Relaxed surfaces of ThTaN3 (Pm-3m)

Miller indices refer to the conventional cell with roughly a = 4.0 Å. A slab's termination, or an adsorbate's site, needn't be the most stable one. Unless it was free, the lattice is the bulk crystal's, which may come from another functional.

A (110) slab (15 N, 5 Ta and 5 Th atoms), relaxed in r2SCAN with the first 13 atoms held:
25
Lattice="4.0445 0 0 0 5.7198 0 0 0 29.9194" pbc="T T F"
Th 0 0 12.1
N 0 2.86 12.1
Ta 2.022 2.86 12.1
N 2.022 1.43 13.53
N 2.022 4.29 13.53
N 0 0 14.96
Ta 2.022 0 14.96
Th 0 2.86 14.96
N 2.022 1.43 16.39
N 2.022 4.29 16.39
Th 0 0 17.82
N 0 2.86 17.82
Ta 2.022 2.86 17.82
N 2.022 3.764 8.396
N 0 0.255 9.097
Ta 2.022 5.468 9.214
Th 0 2.675 9.317
N 2.022 1.798 10.375
N 2.022 4.791 11.013
N 2.022 4.791 18.906
N 2.022 1.798 19.545
Th 0 2.675 20.603
Ta 2.022 5.468 20.706
N 0 0.255 20.823
N 2.022 3.764 21.523

A (110) slab (15 N, 5 Ta and 5 Th atoms), relaxed in r2SCAN with the first 10 atoms held:
25
Lattice="4.0445 0 0 0 5.7198 0 0 0 28.4895" pbc="T T F"
N 2.022 1.43 12.1
N 2.022 4.29 12.1
Th 0 0 13.53
N 0 2.86 13.53
Ta 2.022 2.86 13.53
N 2.022 1.43 14.96
N 2.022 4.29 14.96
N 0 0 16.39
Ta 2.022 0 16.39
Th 0 2.86 16.39
N 0 2.86 7.292
Ta 2.022 2.86 7.766
Th 0 0 8.228
N 2.022 1.401 9.018
N 2.022 4.318 9.018
N 0 0 10.609
Ta 2.022 0 10.666
Th 0 2.86 11.066
N 2.022 1.539 17.786
N 2.022 4.181 17.786
Th 0 0 19.143
Ta 2.022 2.86 19.26
N 0 2.86 19.423
N 2.022 0.659 20.32
N 2.022 5.06 20.32

A (210) slab (18 N, 6 Ta and 6 Th atoms), relaxed in r2SCAN with the first 10 atoms held:
30
Lattice="4.0445 0 0 0 9.0438 0 0 0 25.5681" pbc="T T F"
N 0 0.904 11.428
Ta 2.022 0.904 11.428
N 2.022 5.426 11.428
Th 0 3.618 12.332
N 2.022 8.139 12.332
N 2.022 1.809 13.236
N 0 6.331 13.236
Ta 2.022 6.331 13.236
Th 0 0 14.141
N 2.022 4.522 14.141
N 0 8.63 7.609
Ta 2.022 8.193 8.008
N 2.022 3.04 8.149
Th 0 1.838 8.787
N 2.022 6.607 9.026
N 2.022 0.457 9.36
Ta 2.022 4.416 9.476
N 0 4.572 9.828
Th 0 6.862 10.64
N 2.022 2.939 10.928
N 2.022 7.955 14.855
Ta 2.022 2.805 15
N 0 2.269 15.271
Th 0 5.204 16.431
N 0 8.507 16.58
Ta 2.022 8.067 16.815
N 2.022 3.427 16.93
N 2.022 6.173 17.208
Th 0 1.598 17.662
N 2.022 0.629 18.084

A (100) slab (24 N, 8 Ta and 8 Th atoms), relaxed in r2SCAN with the first 14 atoms held:
40
Lattice="4.0445 0 0 0 8.089 0 0 0 31.798" pbc="T T F"
Th 0 0 13.877
N 2.022 2.022 13.877
Th 0 4.044 13.877
N 2.022 6.067 13.877
N 2.022 0 15.899
N 0 2.022 15.899
Ta 2.022 2.022 15.899
N 2.022 4.044 15.899
N 0 6.067 15.899
Ta 2.022 6.067 15.899
Th 0 0 17.921
N 2.022 2.022 17.921
Th 0 4.044 17.921
N 2.022 6.067 17.921
N 0 1.522 7.909
Ta 2.022 2.015 8.098
N 2.022 3.769 8.683
N 2.022 1.203 9.795
N 2.022 6.435 9.849
Th 0 8.075 9.895
Th 0 4.202 9.965
N 0 1.97 11.552
N 2.022 3.973 11.693
Ta 2.022 6.108 11.819
Ta 2.022 1.994 11.861
N 0 5.819 11.907
N 2.022 8.063 12.281
N 2.022 4.018 19.517
N 0 1.775 19.891
Ta 2.022 6.039 19.937
Ta 2.022 2.064 19.979
N 2.022 8.017 20.105
N 0 6.014 20.246
Th 0 0.157 21.832
N 2.022 2.39 21.949
Th 0 4.03 21.903
N 2.022 5.247 22.003
N 2.022 7.814 23.115
Ta 2.022 6.059 23.7
N 0 5.567 23.888
